Relaxed structures: Pm-3m YAg(110) on Fm-3m TiC(100)

3 cells of YAg(110) on 6 of TiC(100), with [1-11] along [011]; the film is strained by +3.8% and −2.2% in the plane and −0.8% along its normal. The learned potential PET-MAD placed the film on the substrate, for up to three pairs of terminations. DFT then relaxed up to 6 Å on each side of the interface, with the rest of the substrate held and the rest of the film rigid, and the same atoms of each slab alone.

The interface (15 Ag, 36 C, 36 Ti and 15 Y atoms), relaxed in r2SCAN+rVV10:
102
Lattice="6.1178 0 0 0 9.1767 0 0 0 38.4" pbc="T T F"
C 3.058 0 7.529
C 6.117 0 7.529
C 3.058 3.059 7.529
C 6.117 3.059 7.529
C 3.058 6.118 7.529
C 6.117 6.118 7.529
Ti 1.528 1.53 7.63
Ti 4.587 1.53 7.63
Ti 1.528 4.589 7.63
Ti 4.587 4.589 7.63
Ti 1.528 7.648 7.63
Ti 4.587 7.648 7.63
Ti 3.058 0.002 9.719
Ti 6.117 0.002 9.719
C 1.528 1.529 9.703
C 4.587 1.529 9.703
Ti 3.058 3.061 9.719
Ti 6.117 3.061 9.719
C 1.528 4.588 9.703
C 4.587 4.588 9.703
Ti 3.058 6.12 9.719
Ti 6.117 6.12 9.719
C 1.528 7.647 9.703
C 4.587 7.647 9.703
C 0 -0.001 11.856
C 3.059 -0.001 11.856
Ti 1.528 1.532 11.864
Ti 4.587 1.532 11.864
C 0 3.058 11.856
C 3.059 3.058 11.856
Ti 1.528 4.591 11.864
Ti 4.587 4.591 11.864
C 0 6.117 11.856
C 3.059 6.117 11.856
Ti 1.528 7.65 11.864
Ti 4.587 7.65 11.864
Ti 0.003 0 14.011
Ti 3.056 0.001 14.011
C 1.531 1.528 14.032
C 4.588 1.531 14.034
Ti 0.002 3.059 14.011
Ti 3.059 3.059 14.01
C 1.529 4.589 14.032
C 4.588 4.589 14.029
Ti 0 6.119 14.01
Ti 3.058 6.119 14.012
C 1.528 7.65 14.032
C 4.588 7.647 14.033
Ti 4.596 1.528 16.148
Ti 1.53 4.589 16.148
Ti 4.589 4.588 16.141
Ti 4.582 7.648 16.148
C 6.117 0.005 16.207
Ti 1.531 1.527 16.151
C 0.004 3.056 16.207
C 3.065 3.061 16.194
C 3.056 6.12 16.207
C 6.114 6.116 16.194
Ti 1.53 7.649 16.151
C 3.062 9.172 16.207
Ti 3.078 3.067 18.227
Ti 6.102 6.11 18.229
Ti 6.112 0.012 18.261
Ti 0.019 3.054 18.265
Ti 3.044 6.121 18.265
Ti 3.068 9.164 18.26
C 1.555 1.533 18.441
C 4.585 1.538 18.402
C 1.531 4.588 18.381
C 4.59 4.588 18.425
C 1.508 7.644 18.441
C 4.596 7.637 18.397
Ag 1.54 4.592 20.628
Ag 5.081 1.447 20.653
Ag 4.121 7.718 20.652
Y 2.05 1.619 20.798
Y 4.6 4.584 20.787
Y 1.036 7.564 20.8
Y 4.601 9.169 23.215
Ag 3.518 2.931 23.26
Y 0.448 3.111 23.309
Y 2.641 6.055 23.31
Ag 5.692 6.235 23.253
Ag 1.542 9.175 23.459
Y 2.564 1.524 25.818
Ag 5.623 1.524 25.818
Ag 1.544 4.583 25.818
Y 4.603 4.583 25.818
Y 0.525 7.642 25.818
Ag 3.584 7.642 25.818
Y 0.52 3.054 28.329
Y 2.559 6.113 28.329
Y 4.598 9.172 28.329
Ag 3.579 3.057 28.442
Ag 5.618 6.116 28.442
Ag 1.54 9.175 28.442
Ag 5.618 1.528 30.67
Ag 1.54 4.587 30.67
Ag 3.579 7.646 30.67
Y 2.56 1.528 30.887
Y 4.599 4.587 30.887
Y 0.521 7.646 30.887

The strained slab of Pm-3m YAg(110) alone (15 Ag and 15 Y atoms), relaxed in r2SCAN+rVV10:
30
Lattice="6.1178 0 0 0 9.1767 0 0 0 24" pbc="T T F"
Y 2.573 1.517 6.91
Y 4.612 4.576 6.91
Y 0.533 7.635 6.91
Ag 5.631 1.516 7.161
Ag 1.553 4.575 7.161
Ag 3.592 7.634 7.161
Ag 3.591 3.047 9.386
Ag 5.63 6.106 9.386
Ag 1.552 9.165 9.386
Y 0.533 3.045 9.507
Y 2.572 6.104 9.507
Y 4.611 9.162 9.507
Y 2.575 1.515 11.997
Ag 5.634 1.515 11.997
Ag 1.556 4.573 11.997
Y 4.615 4.573 11.997
Y 0.536 7.632 11.997
Ag 3.595 7.632 11.997
Y 0.531 3.044 14.508
Y 2.57 6.103 14.508
Y 4.61 9.162 14.508
Ag 3.59 3.047 14.621
Ag 5.629 6.106 14.621
Ag 1.551 9.165 14.621
Ag 5.629 1.518 16.849
Ag 1.551 4.577 16.849
Ag 3.59 7.636 16.849
Y 2.571 1.518 17.066
Y 4.611 4.577 17.066
Y 0.532 7.636 17.066
